Relaxed surfaces of MgSi3Ru4 (Im-3m)

Miller indices refer to the conventional cell with roughly a = 5.9 Å. A slab's termination, or an adsorbate's site, needn't be the most stable one. Unless it was free, the lattice is the bulk crystal's, which may come from another functional.

A (110) slab (3 Mg, 12 Ru and 9 Si atoms), relaxed in r2SCAN with the first 8 atoms held:
24
Lattice="5.0841 0 0 -1.6947 4.7933 0 0 0 24.7979" pbc="T T F"
Ru 0.847 1.198 11.361
Si 3.389 1.198 11.361
Si 0 3.595 11.361
Ru 2.542 3.595 11.361
Mg 0 0 13.437
Ru 2.542 0 13.437
Ru -0.847 2.397 13.437
Si 1.695 2.397 13.437
Ru 0.798 1.129 7.196
Ru 2.591 3.664 7.196
Si 3.311 1.254 7.287
Si 0.079 3.539 7.287
Si 0 0 9.24
Ru 2.542 0 9.318
Ru -0.847 2.397 9.318
Mg 1.695 2.397 9.258
Ru 0.88 1.245 15.524
Si 3.413 1.182 15.469
Ru 2.509 3.548 15.524
Si -0.023 3.611 15.469
Ru 2.542 0 17.422
Ru -0.847 2.397 17.422
Si 0 0 17.534
Mg 1.695 2.397 18.103

A (211) slab (5 Mg, 20 Ru and 15 Si atoms), relaxed in r2SCAN:
40
Lattice="5.0841 0 0 0 8.3023 0 0 0 26.4033" pbc="T T F"
Ru 2.655 5.991 7.345
Si 0.097 6.279 7.418
Mg 3.354 0.163 7.991
Ru 0.82 4.155 8.381
Si 3.44 4.126 8.558
Ru 0.822 8.251 8.554
Si 1.652 2.098 9.638
Ru 4.228 2.062 9.573
Si 1.691 6.189 9.582
Ru 4.193 6.287 9.688
Si 0.002 0.003 10.845
Ru 2.571 0.014 10.76
Ru 2.52 4.149 10.823
Mg 5.069 4.159 10.8
Si 3.389 2.062 11.935
Ru 0.842 2.088 12.026
Ru 0.866 6.234 11.996
Si 3.392 6.239 12.041
Mg 1.695 0.009 13.202
Ru 4.237 0.025 13.202
Ru 4.237 4.144 13.202
Si 1.695 4.165 13.202
Ru 2.548 2.088 14.378
Ru 2.523 6.234 14.407
Si 5.081 6.239 14.363
Si 0 2.062 14.468
Ru 0.818 0.014 15.643
Si 3.387 0.003 15.559
Ru 0.87 4.149 15.58
Mg 3.404 4.159 15.603
Ru 4.281 6.287 16.715
Si 1.738 2.098 16.766
Ru 4.246 2.062 16.831
Si 1.698 6.189 16.821
Si 5.034 4.126 17.846
Ru 2.567 8.251 17.849
Ru 2.57 4.155 18.022
Mg 0.036 0.163 18.413
Si 3.293 6.279 18.985
Ru 0.735 5.991 19.058

A (100) slab (4 Mg, 16 Ru and 12 Si atoms), relaxed in r2SCAN with the first 12 atoms held:
32
Lattice="5.8706 0 0 0 5.8706 0 0 0 26.1612" pbc="T T F"
Ru 1.468 1.468 11.613
Ru 4.403 1.468 11.613
Ru 1.468 4.403 11.613
Ru 4.403 4.403 11.613
Mg 0 0 13.081
Si 2.935 0 13.081
Si 0 2.935 13.081
Si 2.935 2.935 13.081
Ru 1.468 1.468 14.548
Ru 4.403 1.468 14.548
Ru 1.468 4.403 14.548
Ru 4.403 4.403 14.548
Si 2.935 2.935 7.662
Ru 1.391 1.391 8.726
Ru 4.48 1.391 8.726
Ru 1.391 4.48 8.726
Ru 4.48 4.48 8.726
Si 2.935 0 10.038
Si 0 2.935 10.038
Mg 2.935 2.935 10.17
Si 0 0 10.277
Si 2.935 0 15.964
Si 0 2.935 15.964
Si 0 0 16.086
Mg 2.935 2.935 16.07
Ru 1.434 1.434 17.482
Ru 4.437 1.434 17.482
Ru 1.434 4.437 17.482
Ru 4.437 4.437 17.482
Si 2.935 0 18.6
Si 0 2.935 18.6
Mg 0 0 19.162

A (321) slab (7 Mg, 28 Ru and 21 Si atoms), relaxed in r2SCAN with the first 24 atoms held:
56
Lattice="5.0841 0 0 -1.6947 12.682 0 0 0 26.1874" pbc="T T F"
Si 0 1.359 11.132
Ru 2.542 1.359 11.132
Ru -0.847 7.7 11.132
Si 1.695 7.7 11.132
Si 0 5.435 11.917
Ru 2.542 5.435 11.917
Ru -0.847 11.776 11.917
Mg 1.695 11.776 11.917
Ru 0.847 3.17 12.701
Si 3.389 3.17 12.701
Si 0 9.511 12.701
Ru 2.542 9.511 12.701
Si 1.695 0.906 13.486
Ru 4.237 0.906 13.486
Ru 0.847 7.247 13.486
Mg 3.389 7.247 13.486
Si 1.695 4.982 14.27
Ru 4.237 4.982 14.27
Ru 0.847 11.323 14.27
Si 3.389 11.323 14.27
Mg 0 2.718 15.055
Ru 2.542 2.718 15.055
Ru -0.847 9.059 15.055
Si 1.695 9.059 15.055
Mg 4.901 0.032 6.802
Ru 0.711 12.56 7.519
Si 1.77 10.366 8.084
Ru -0.85 10.532 8.09
Mg 0.017 8.067 8.296
Ru 0.811 1.602 8.796
Si 3.448 1.738 8.857
Ru 2.568 8.168 8.907
Si 3.386 5.911 9.626
Ru 2.551 12.183 9.574
Ru 0.799 5.983 9.676
Si -0.014 12.186 9.718
Mg 1.724 3.642 10.101
Ru 4.254 3.616 10.34
Ru 0.787 9.9 10.352
Si 3.357 9.939 10.373
Ru 0.841 0.452 15.806
Si -0.004 6.803 15.812
Si 3.378 0.487 15.863
Ru 2.588 6.767 16.021
Ru 2.501 10.894 16.532
Si 3.498 4.471 16.577
Ru 0.935 4.613 16.603
Mg -0.033 10.874 16.62
Si 1.601 2.295 17.311
Ru 4.173 2.226 17.441
Ru 0.945 8.557 17.354
Si 3.496 8.69 17.358
Si -1.661 12.613 18.101
Ru 2.554 0.084 18.157
Si 1.48 10.499 18.777
Ru -1.092 10.427 18.908
